Relaxed structures: In0.0625Al0.5Ga0.4375As/AlAs on In0.375Ga0.625As(110)

Each layer is strained to the substrate's lattice, and an alloy is one quasirandom cell.

Bulk In0.0625Al0.5Ga0.4375As, strained in its (110) plane (8 Al, 16 As, 7 Ga and 1 In atoms), relaxed in r2SCAN+rVV10:
32
Lattice="8.2222 0 0 0 11.628 0 0 0 7.9462" pbc="T T T"
As 2.055 4.376 0.994
As 6.167 4.375 0.996
Ga 4.113 5.806 0.991
Al 8.221 5.808 0.993
As 2.151 10.103 0.997
As 6.077 10.103 0.994
In 0.002 11.604 0.993
Ga 4.114 11.607 0.99
As 4.11 1.463 2.978
Al 2.07 2.917 2.992
Al 6.151 2.911 2.991
As 0 7.281 2.981
As 4.109 7.254 2.998
Al 2.072 8.685 2.997
Ga 6.146 8.685 2.998
As 0 1.553 3.07
Al 8.221 0 4.969
As 2.066 4.396 4.966
As 6.157 4.394 4.96
Al 4.113 5.791 4.966
Al 8.221 5.808 4.967
As 2.051 10.19 4.963
As 6.169 10.187 4.967
Ga 4.112 11.612 4.968
As 0.002 1.551 6.866
Al 2.07 2.922 6.941
Ga 6.151 2.919 6.94
As 4.11 7.254 6.934
Ga 2.073 8.691 6.936
Ga 6.148 8.686 6.936
As 4.11 1.464 6.954
As 0 7.28 6.952

Bulk AlAs, strained in its (110) plane (AlAs), relaxed in r2SCAN+rVV10:
{"group": "Imm2", "cell": {"a": 3.95, "b": 4.111, "c": 5.814}, "sites": [["Al", "2a", 0, 0, 0.2525], ["As", "2b", 0, 0.5, 0.4975]]}

A superlattice of the two layers (48 Al, 64 As, 14 Ga and 2 In atoms), relaxed in r2SCAN:
128
Lattice="8.2222 0 0 0 11.628 0 0 0 31.6921" pbc="T T T"
As 2.052 4.37 1.003
As 6.17 4.369 1.003
Ga 4.112 5.797 0.999
Al 8.221 5.803 1.005
As 2.153 10.096 1.003
As 6.073 10.097 0.999
In 0.002 11.603 0.986
Ga 4.112 11.609 1.006
As 4.111 1.463 2.991
Al 2.07 2.913 3.001
Al 6.152 2.91 3
As 0.002 7.277 2.99
As 4.107 7.25 3.005
Al 2.072 8.684 3.008
Ga 6.147 8.681 3.007
As 0 1.546 3.072
As 2.065 4.391 4.974
As 6.158 4.39 4.97
Al -0.001 5.804 4.974
Al 4.113 5.786 4.974
As 2.051 10.185 4.974
As 6.17 10.183 4.977
Al -0.001 11.625 4.977
Ga 4.113 11.608 4.977
As 0.003 1.543 6.881
Al 2.069 2.918 6.949
As 4.11 7.247 6.944
Ga 2.073 8.685 6.946
Ga 6.148 8.68 6.946
As 4.11 1.462 6.961
Ga 6.152 2.915 6.95
As 0 7.273 6.959
As 2.053 4.37 8.949
Al 0 5.802 8.944
Ga 4.113 5.796 8.947
As 6.076 10.099 8.949
Ga 4.114 11.605 8.944
As 6.169 4.37 8.953
As 2.152 10.098 8.953
In 0.002 11.603 8.966
As 4.11 1.465 10.927
As 0.001 7.273 10.93
Al 2.073 8.675 10.949
Ga 6.145 8.674 10.948
Al 2.07 2.918 10.951
Al 6.151 2.912 10.951
As 4.108 7.239 10.957
As 0 1.554 11.051
As 2.061 4.387 12.931
As 6.161 4.385 12.927
Al 4.112 5.795 12.942
Al 8.221 5.803 12.915
As 2.05 10.189 12.903
As 6.17 10.188 12.907
Al -0.001 11.624 12.949
Ga 4.112 11.611 12.91
As 0.003 1.464 14.925
As 4.108 1.466 14.893
Al 2.052 2.894 14.897
Ga 6.168 2.891 14.898
As 0 7.283 14.891
As 4.11 7.291 14.902
Ga 2.055 8.718 14.89
Ga 6.166 8.715 14.891
As 2.057 4.38 16.869
As 6.165 4.381 16.875
Al 0.001 5.804 16.868
Al 4.11 5.806 16.874
As 2.056 10.195 16.875
As 6.167 10.194 16.876
Al 4.113 11.614 16.868
Al 8.221 11.611 16.888
As 4.111 1.472 18.844
Al 2.056 2.897 18.845
Al 6.166 2.895 18.846
As 0 7.285 18.845
As 4.111 7.286 18.849
Al 2.056 8.708 18.845
Al 6.166 8.708 18.846
As 0 1.474 18.852
As 2.056 4.38 20.82
As 6.167 4.38 20.82
Al 0 5.804 20.821
Al 4.111 5.803 20.821
As 2.055 10.193 20.82
As 6.167 10.193 20.821
Al 0 11.618 20.821
Al 4.111 11.618 20.821
As 0 1.475 22.789
As 4.111 1.473 22.797
Al 2.056 2.898 22.795
Al 6.166 2.898 22.795
As 0 7.286 22.798
As 4.111 7.286 22.795
Al 2.056 8.71 22.796
Al 6.166 8.71 22.796
As 2.056 4.38 24.771
As 6.166 4.38 24.771
Al 0 5.805 24.775
Al 4.111 5.807 24.77
As 2.055 10.194 24.771
As 6.167 10.194 24.771
Al 0 11.616 24.756
Al 4.111 11.618 24.773
As 0 1.469 26.722
Al 2.055 2.893 26.743
Al 6.167 2.893 26.743
As 4.111 7.297 26.74
Al 2.054 8.716 26.75
As 4.111 1.469 26.754
As 0 7.289 26.752
Al 6.168 8.716 26.75
As 2.061 4.386 28.71
As 6.161 4.386 28.709
Al 0 5.804 28.726
Al 4.111 5.797 28.699
As 2.055 10.19 28.734
As 6.168 10.191 28.735
Al 0 11.621 28.696
Al 4.111 11.615 28.734
As 0 1.557 30.589
As 4.112 1.469 30.711
Al 2.072 2.92 30.692
Al 6.151 2.92 30.692
As 4.111 7.245 30.682
As 0 7.276 30.712
Al 2.072 8.679 30.693
Al 6.15 8.675 30.692
